Relaxed surfaces of HgCuBeGaTe4 (I-4)

Miller indices refer to the conventional cell with roughly a = 6.0 Å, c = 12.0 Å. A slab's termination, or an adsorbate's site, needn't be the most stable one. Unless it was free, the lattice is the bulk crystal's, which may come from another functional.

A (102) slab (5 Be, 5 Cu, 5 Ga, 5 Hg and 20 Te atoms), relaxed in r2SCAN+rVV10 with the first 8 atoms held:
40
Lattice="5.9889 0 0 0 17.1165 0 0 0 23.0919" pbc="T T F"
Te 1.527 4.567 11.408
Te 1.312 0.303 11.642
Ga 2.994 2.36 11.602
Cu 2.994 6.639 11.602
Be 2.994 10.918 11.602
Hg 2.994 15.198 11.602
Te 1.683 8.821 11.684
Te 1.468 12.866 11.673
Te 1.65 8.716 6.871
Te 1.4 16.93 7.08
Te 1.152 4.556 7.315
Te 1.371 13.059 7.271
Hg 2.523 2.148 7.811
Cu 2.497 10.871 7.802
Ga 2.628 6.595 7.93
Be 2.561 15.051 7.916
Cu 0.156 0.188 9.318
Hg 0.203 8.915 9.27
Te 4.526 15.267 9.282
Te 4.688 2.33 9.528
Be 5.952 4.435 9.48
Te 4.297 10.958 9.522
Ga 5.942 13.029 9.454
Te 4.587 6.505 9.595
Te 4.563 11.061 13.55
Be 5.952 0.312 13.747
Te 4.403 6.628 13.728
Ga 5.909 8.781 13.695
Te 4.454 2.246 13.796
Te 4.723 15.258 13.817
Cu 0.166 13.086 13.902
Hg 0.302 4.388 13.984
Be 2.623 6.663 15.317
Ga 2.571 15.39 15.253
Cu 2.516 2.498 15.363
Hg 2.519 10.951 15.387
Te 1.233 0.386 15.843
Te 1.264 8.564 15.97
Te 1.374 13.313 16.179
Te 1.76 4.701 16.297

A (100) slab (4 Be, 4 Cu, 4 Ga, 4 Hg and 16 Te atoms), relaxed in r2SCAN+rVV10:
32
Lattice="5.9889 0 0 0 12.2274 0 0 0 26.1792" pbc="T T F"
Te 0.933 1.087 7.238
Te 4.941 11.27 7.384
Hg 4.259 4.72 8.323
Cu 2.923 0.154 8.577
Ga 0.018 2.854 8.97
Be 5.707 9.828 9.136
Te 4.547 7.851 9.859
Te 1.712 10.689 10.049
Te 1.62 4.561 10.127
Te 4.132 1.604 10.29
Cu 5.986 6.227 11.306
Hg 0.029 0.024 11.688
Be 2.892 3.167 11.696
Ga 3.122 9.147 11.658
Te 4.553 4.587 12.796
Te 1.307 7.761 12.94
Te 1.688 1.647 13.24
Te 4.43 10.701 13.383
Ga 5.861 3.033 14.522
Hg 2.965 6.138 14.492
Be 0.102 9.281 14.483
Cu 2.998 0.114 14.874
Te 4.851 7.718 15.89
Te 1.282 4.575 16.13
Te 1.375 10.675 16.052
Te 4.436 1.738 16.32
Be 3.277 3.714 17.043
Ga 2.977 8.967 17.21
Cu 0.071 6.268 17.602
Hg 4.724 10.834 17.856
Te 4.042 5.156 18.795
Te 2.062 7.2 18.941

A (102) slab (10 Be, 10 Cu, 10 Ga, 10 Hg and 40 Te atoms), relaxed in r2SCAN+rVV10 with the first 32 atoms held:
80
Lattice="5.9889 0 0 0 34.2331 0 0 0 24.9556" pbc="T T F"
Te 1.527 4.567 11.408
Te 1.527 21.684 11.408
Te 1.312 0.303 11.642
Ga 2.994 2.36 11.602
Cu 2.994 6.639 11.602
Be 2.994 10.918 11.602
Hg 2.994 15.198 11.602
Te 1.312 17.42 11.642
Ga 2.994 19.477 11.602
Cu 2.994 23.756 11.602
Be 2.994 28.035 11.602
Hg 2.994 32.314 11.602
Te 1.683 8.821 11.684
Te 1.468 12.866 11.673
Te 1.683 25.937 11.684
Te 1.468 29.982 11.673
Te 4.521 11.03 13.547
Te 4.521 28.147 13.547
Be 0 0.265 13.741
Hg 0 4.544 13.741
Ga 0 8.823 13.741
Cu 0 13.102 13.741
Be 0 17.381 13.741
Hg 0 21.66 13.741
Ga 0 25.94 13.741
Cu 0 30.219 13.741
Te 4.462 2.212 13.812
Te 4.306 6.766 13.781
Te 4.677 15.283 13.823
Te 4.462 19.329 13.812
Te 4.306 23.883 13.781
Te 4.677 32.4 13.823
Te 1.643 8.725 6.911
Te 1.399 16.976 7.098
Te 1.373 34.049 7.093
Te 1.163 4.555 7.295
Te 1.38 13.093 7.254
Te 1.282 30.168 7.259
Te 1.251 21.829 7.448
Hg 2.527 2.144 7.812
Cu 2.496 10.899 7.796
Hg 2.48 19.34 7.82
Ga 2.633 6.592 7.942
Be 2.57 15.087 7.915
Be 2.515 32.16 7.932
Cu 2.747 28.529 8.296
Hg 1.775 26.007 8.467
Ga 2.534 23.495 8.975
Cu 0.124 0.147 9.335
Hg 0.161 8.919 9.292
Te 4.531 15.277 9.287
Cu 0.141 17.321 9.329
Te 4.497 32.324 9.266
Ga 5.964 13.045 9.445
Te 4.689 2.32 9.529
Be 5.978 4.423 9.465
Te 4.293 10.987 9.522
Te 4.674 19.467 9.533
Be 5.894 21.586 9.507
Ga 5.878 30.053 9.507
Te 4.594 6.486 9.609
Te 4.918 23.81 9.724
Te 4.581 27.76 9.681
Cu 2.484 2.443 15.326
Ga 2.528 15.417 15.265
Cu 2.496 19.703 15.341
Ga 2.516 32.421 15.275
Be 2.517 6.638 15.355
Hg 2.501 10.97 15.417
Te 1.243 17.554 15.844
Be 3.04 23.756 15.766
Hg 2.865 28.003 15.771
Te 1.222 0.331 15.859
Te 1.242 8.585 16.048
Te 1.316 30.285 16.044
Te 1.57 4.646 16.097
Te 1.273 13.325 16.064
Te 1.61 21.911 16.129
Te 0.463 25.971 16.377
Te 3.778 25.613 17.191

A (110) slab (3 Be, 3 Cu, 3 Ga, 3 Hg and 12 Te atoms), relaxed in r2SCAN+rVV10 with the first 8 atoms held:
24
Lattice="7.4371 0 0 -2.6144 6.9624 0 0 0 25.1092" pbc="T T F"
Te 2.202 6.017 11.365
Hg 0 0 11.475
Cu 2.411 3.481 11.475
Te -0.036 2.785 11.586
Te 3.802 2.652 13.441
Ga 3.719 0 13.593
Be -1.307 3.481 13.593
Te -1.349 5.952 13.744
Te -0.327 2.58 7.089
Te 2.188 6.449 7.208
Hg 2.047 3.811 7.735
Cu 7.071 0.22 7.881
Te -1.203 6.105 9.218
Be 3.753 0.004 9.294
Ga 6.136 3.442 9.318
Te 3.681 2.465 9.52
Te -0.195 2.467 15.557
Hg 2.43 3.435 15.74
Te 2.383 6.256 15.824
Cu -2.512 6.828 15.864
Ga 5.747 3.823 17.203
Be 3.404 0.268 17.299
Te -1.263 6.249 18.07
Te 3.665 2.507 18.176

A (103) slab (8 Be, 8 Cu, 8 Ga, 8 Hg and 32 Te atoms), relaxed in r2SCAN+rVV10 with the first 26 atoms held:
64
Lattice="11.2714 0 0 3.1821 11.5473 0 0 0 27.738" pbc="T T F"
Be 4.179 5.061 11.342
Be 5.77 10.834 11.342
Te 4.82 0.255 11.795
Te 6.411 6.029 11.795
Hg 8.223 3.946 12.184
Hg 9.814 9.72 12.184
Te 10.763 4.991 12.661
Te 12.354 10.765 12.661
Ga 0.997 2.831 13.027
Ga 2.588 8.605 13.027
Te 3.509 3.662 13.271
Te 5.1 9.435 13.271
Cu 5.041 1.717 13.869
Cu 6.632 7.491 13.869
Te 7.436 2.418 14.379
Te 9.027 8.191 14.379
Be 9.086 0.602 14.711
Be 10.677 6.376 14.711
Te 11.319 1.57 15.165
Te 12.91 7.344 15.165
Hg 3.45 5.261 15.554
Hg 5.041 11.035 15.554
Te 4.399 0.533 16.031
Te 5.99 6.307 16.031
Ga 7.495 4.147 16.396
Ga 9.086 9.92 16.396
Te 5.987 0.256 7.453
Te 7.378 5.735 7.547
Cu 7.164 10.643 8.033
Te 11.135 4.782 8.126
Te 12.729 10.648 8.059
Be 10.483 10.075 8.513
Be 8.888 4.246 8.568
Te 4.336 3.851 9.217
Hg 2.852 8.742 9.226
Hg 1.668 3.138 9.261
Te 5.687 9.34 9.389
Ga 7.333 7.237 9.583
Ga 5.717 1.667 9.681
Te 8.291 2.339 9.947
Te 9.848 8.173 9.876
Cu 11.315 6.068 10.336
Cu 9.795 0.278 10.36
Te 0.909 1.081 11.007
Te 2.439 6.804 11.071
Te 10.046 4.856 16.599
Te 11.636 10.637 16.639
Cu 11.49 2.842 17.401
Cu 13.129 8.643 17.408
Te 2.638 3.731 17.748
Te 4.294 9.486 17.773
Be 4.433 2 18.073
Be 5.963 7.612 18.131
Hg 8.455 1.14 18.426
Hg 10.474 6.704 18.509
Te 8.25 8.513 18.49
Te 6.564 3.097 18.648
Ga 1.394 0.101 19.173
Ga 3.146 5.825 19.207
Te 10.828 1.796 19.668
Cu 7.808 10.508 19.734
Te 12.643 7.609 19.755
Te 3.574 1.046 20.228
Te 5.364 6.494 20.162
